Relaxed surfaces of KPr2Te3 (P-3m1)

Miller indices refer to the conventional cell with roughly a = 4.5 Å, c = 11.9 Å. A slab's termination, or an adsorbate's site, needn't be the most stable one. Unless it was free, the lattice is the bulk crystal's, which may come from another functional.

A (0001) slab (2 K, 4 Pr and 6 Te atoms), relaxed in r2SCAN+rVV10:
12
Lattice="4.5511 0 0 0 7.8828 0 0 0 27.4356" pbc="T T F"
K 0 0.001 8.154
Te 0 5.202 10.031
Te 2.276 1.366 10.062
Pr 2.276 6.54 11.818
Pr 0 2.655 11.874
Te 2.276 3.954 13.742
Te 0 7.87 13.694
Pr 2.276 1.287 15.562
Pr 0 5.284 15.617
Te 0 2.575 17.373
Te 2.276 6.623 17.404
K 2.276 3.941 19.281

A (10-12) slab (5 K, 10 Pr and 15 Te atoms), relaxed in r2SCAN+rVV10:
30
Lattice="4.5511 0 0 0 14.2537 0 0 0 29.0225" pbc="T T F"
Te 2.276 7.183 7.636
Te 2.276 2.797 7.842
K 0 9.897 7.788
Te 2.276 12.619 7.999
Pr 0 5.11 8.116
Pr 0 0.542 8.321
Pr 2.276 2.812 11.176
Te 0 5.086 11.161
K 2.276 7.743 11.15
Pr 2.276 12.592 11.218
Te 0 10.36 11.299
Te 0 0.584 11.381
Te 2.276 2.922 14.395
Pr 0 0.717 14.547
K 0 5.535 14.511
Pr 0 10.352 14.475
Te 2.276 12.662 14.511
Te 2.276 8.148 14.628
Te 0 10.486 17.641
Te 0 0.71 17.724
Pr 2.276 8.258 17.846
Pr 2.276 12.731 17.804
K 2.276 3.327 17.872
Te 0 5.984 17.861
Pr 0 10.528 20.702
Pr 0 5.96 20.906
Te 2.276 12.704 21.023
K 0 1.173 21.234
Te 2.276 8.273 21.181
Te 2.276 3.887 21.387

A (10-13) slab (10 K, 20 Pr and 30 Te atoms), relaxed in r2SCAN+rVV10:
60
Lattice="9.1022 0 0 2.2756 16.7583 0 0 0 29.5251" pbc="T T F"
K 9.103 0.439 7.768
Te 2.298 2.758 8.402
Te 6.804 2.756 8.401
Pr 4.552 4.799 9.149
Te 2.274 7.084 9.127
Te 6.828 7.087 9.129
Pr 9.101 4.793 9.15
Te 2.276 11.408 9.705
Te 6.826 11.386 9.715
Pr 4.547 9.263 9.862
Pr 9.106 9.264 9.859
K 4.587 13.938 10.505
K 9.066 13.938 10.505
Te 2.275 16.528 11.118
Te 6.827 16.558 11.13
Pr 2.291 2.001 11.519
Pr 6.811 2.001 11.519
Te 4.551 4.185 12.144
Te 9.102 4.173 12.147
Pr 2.276 6.416 12.395
Pr 6.826 6.417 12.395
Te 9.103 8.645 12.848
Te 4.55 8.645 12.851
K 2.276 11.245 13.252
K 6.826 11.238 13.259
Te 4.551 13.746 13.963
Te 9.102 13.745 13.963
Pr 6.827 15.94 14.24
Pr 2.275 15.939 14.263
Te 2.276 1.427 14.763
Te 6.827 1.427 14.763
Pr 4.551 3.673 15.262
Pr 9.102 3.672 15.285
Te 2.275 5.866 15.562
Te 6.827 5.867 15.562
K 4.551 8.367 16.273
K 9.103 8.374 16.266
Te 2.277 10.967 16.674
Te 6.826 10.967 16.677
Pr 4.551 13.196 17.13
Pr 9.103 13.195 17.13
Te 2.276 15.427 17.382
Te 6.827 15.439 17.378
Pr 2.26 0.853 18.006
Pr 6.842 0.852 18.006
Te 4.551 3.084 18.407
Te 9.102 3.054 18.395
K 2.24 5.674 19.02
K 6.862 5.674 19.02
Pr 2.279 10.349 19.664
Pr 6.823 10.348 19.666
Te 4.551 8.204 19.82
Te 9.103 8.226 19.81
Te 4.552 12.527 20.398
Te 9.101 12.525 20.396
Pr 2.274 14.813 20.376
Pr 6.828 14.819 20.375
Te 2.253 0.096 21.123
Te 6.849 0.098 21.124
K 4.55 2.414 21.757

A (10-11) slab (8 K, 16 Pr and 24 Te atoms), relaxed in r2SCAN+rVV10:
48
Lattice="9.1022 0 0 2.2756 12.5125 0 0 0 30.5229" pbc="T T F"
K 2.278 12.133 7.658
Te 4.548 9.697 8.155
Te 9.105 9.705 8.161
Pr 2.273 7.893 9.218
Pr 6.829 7.919 9.2
Te 4.559 5.614 9.608
Te 9.094 5.605 9.595
Pr 2.289 3.584 10.632
Pr 6.814 3.58 10.641
Te 9.104 1.38 10.744
Te 4.55 1.411 10.802
K 4.592 11.301 11.348
K 9.062 11.304 11.353
Te 6.828 8.707 12.147
Te 2.274 8.725 12.151
Pr 4.545 6.547 12.848
Pr 9.108 6.543 12.843
Te 2.276 4.425 13.548
Te 6.826 4.432 13.556
Pr 9.102 2.19 13.942
Pr 4.551 2.19 13.952
Te 2.273 0.06 14.626
Te 6.829 0.063 14.633
K 2.276 10.031 15.264
K 6.827 10.028 15.259
Te 4.553 7.486 15.897
Te 9.1 7.484 15.89
Pr 2.276 5.356 16.571
Pr 6.827 5.357 16.581
Te 4.551 3.121 16.975
Te 9.103 3.115 16.967
Pr 2.282 0.999 17.675
Pr 6.821 1.004 17.68
Te 6.828 11.334 18.372
Te 2.274 11.352 18.376
K 4.511 8.758 19.175
K 9.142 8.755 19.17
Te 2.277 6.135 19.721
Te 6.825 6.166 19.779
Pr 4.538 3.962 19.891
Pr 9.115 3.967 19.882
Te 2.268 1.932 20.915
Te 6.834 1.941 20.928
Pr 2.273 12.14 21.323
Pr 6.829 12.166 21.305
Te 4.555 10.362 22.368
Te 9.099 10.354 22.362
K 6.824 7.926 22.865

A (10-13) slab (5 K, 10 Pr and 15 Te atoms), relaxed in r2SCAN+rVV10 with the first 9 atoms held:
30
Lattice="4.5511 0 0 2.2756 16.7583 0 0 0 28.8508" pbc="T T F"
Pr 2.276 6.459 12.357
Te 4.551 8.657 12.692
K 2.276 11.196 13.366
Te 4.551 13.736 14.04
Pr 2.276 15.933 14.375
Te 2.276 1.427 14.763
Pr 4.551 3.679 15.15
Te 2.276 5.876 15.485
K 4.551 8.416 16.159
K 4.551 0.407 7.927
Te 2.276 2.757 8.32
Te 2.276 7.103 9.043
Pr 4.551 4.838 9.103
Pr 4.551 9.284 9.724
Te 2.276 11.441 9.658
K 4.551 13.877 10.662
Te 2.276 16.525 11.201
Pr 2.276 2.046 11.529
Te 4.551 4.222 12.077
Te 2.276 10.996 16.742
Pr 4.551 13.209 17.179
Te 2.276 15.46 17.49
Pr 2.276 0.95 18.025
Te 4.551 3.118 18.293
K 2.276 5.633 19.102
Te 4.551 8.242 19.749
Pr 2.276 10.348 19.722
Te 4.551 12.565 20.449
Pr 2.276 14.908 20.5
Te 2.276 0.18 21.085

A (10-10) slab (4 K, 8 Pr and 12 Te atoms), relaxed in r2SCAN+rVV10 with the first 12 atoms held:
24
Lattice="4.5511 0 0 0 11.8756 0 0 0 32.6393" pbc="T T F"
Te 2.276 2.275 13.035
Pr 2.276 7.807 13.035
K 0 0 14.349
Te 0 5.938 14.349
Pr 2.276 4.068 15.663
Te 2.276 9.6 15.663
Te 0 2.275 16.977
Pr 0 7.807 16.977
K 2.276 0 18.29
Te 2.276 5.938 18.29
Pr 0 4.068 19.604
Te 0 9.6 19.604
Te 2.276 9.374 7.747
Pr 0 7.95 9.173
K 2.276 11.731 10.245
Te 2.276 5.817 10.309
Te 0 9.661 11.752
Pr 0 4.217 11.92
Pr 2.276 7.659 20.719
Te 2.276 2.214 20.888
Te 0 6.058 22.331
K 0 0.145 22.394
Pr 2.276 3.925 23.466
Te 0 2.502 24.892

A (31-40) slab (10 K, 20 Pr and 30 Te atoms), relaxed in r2SCAN+rVV10:
60
Lattice="11.8756 0 0 0 16.4093 0 0 0 26.127" pbc="T T F"
Te 7.25 14.008 7.093
K 11.549 4.107 8.08
Pr 4.258 13.787 8.143
Te 5.822 4.399 8.151
Te 2.404 11.377 8.301
Te 9.409 1.666 8.775
Pr 7.484 11.47 8.92
K 0.059 8.901 9.145
Te 5.955 8.829 9.245
Pr 4.185 2.08 9.3
Te 2.341 15.943 9.279
Pr 7.734 15.72 9.8
Te 9.687 6.321 9.888
Pr 4.332 6.279 10.149
K 0.153 13.329 10.136
Pr 7.945 3.776 10.546
Te 2.17 3.942 10.608
Te 5.801 13.244 10.686
Pr 3.926 10.704 10.96
Te 9.686 10.763 10.966
K 11.828 1.242 11.292
Te 6.05 1.299 11.569
Te 2.243 8.102 11.694
Pr 7.923 8.155 11.708
Te 9.691 15.024 12.147
Pr 3.955 15.27 12.096
Te 6.057 5.703 12.6
K 11.809 5.687 12.57
Pr 7.839 12.548 12.922
Te 2.253 12.662 12.892
Te 9.623 3.116 13.235
Pr 4.036 3.23 13.205
Te 5.818 10.076 13.527
K 0.066 10.092 13.557
Pr 7.921 0.508 14.031
Te 2.184 0.754 13.98
Pr 3.952 7.623 14.419
Te 9.632 7.676 14.433
Te 5.825 14.479 14.558
K 0.047 14.536 14.835
Te 2.189 5.015 15.161
Pr 7.949 5.074 15.167
Te 6.075 2.534 15.441
Te 9.705 11.836 15.519
Pr 3.93 12.002 15.581
K 11.723 2.449 15.991
Pr 7.543 9.499 15.979
Te 2.189 9.457 16.239
Pr 4.141 0.058 16.327
Pr 7.691 13.698 16.827
Te 9.535 16.244 16.848
Te 5.921 6.949 16.882
K 11.816 6.877 16.982
Pr 4.391 4.308 17.207
Te 2.467 14.112 17.352
Te 9.472 4.401 17.826
Pr 7.618 1.991 17.984
Te 6.053 11.379 17.976
K 0.327 11.671 18.047
Te 4.625 1.77 19.034

A (10-11) slab (4 K, 8 Pr and 12 Te atoms), relaxed in r2SCAN+rVV10 with the first 10 atoms held:
24
Lattice="4.5511 0 0 2.2756 12.5125 0 0 0 29.9927" pbc="T T F"
Te 2.276 8.698 12.051
Pr 4.551 6.582 12.733
Te 2.276 4.394 13.391
Pr 4.551 2.206 14.049
Te 2.276 0.09 14.731
K 2.276 10.03 15.261
Te 4.551 7.456 15.792
Pr 2.276 5.341 16.474
Te 4.551 3.152 17.132
Pr 2.276 0.964 17.79
K 2.276 12.096 7.861
Te 4.551 9.692 8.091
Pr 2.276 7.787 9.158
Te 4.551 5.563 9.47
Pr 2.276 3.575 10.51
Te 4.551 1.35 10.807
K 4.551 11.278 11.478
Te 2.276 11.348 18.449
K 4.551 8.762 19.289
Te 2.276 6.161 19.608
Pr 4.551 4.053 20.024
Te 2.276 1.976 20.967
Pr 2.276 12.102 21.458
Te 4.551 10.367 22.415
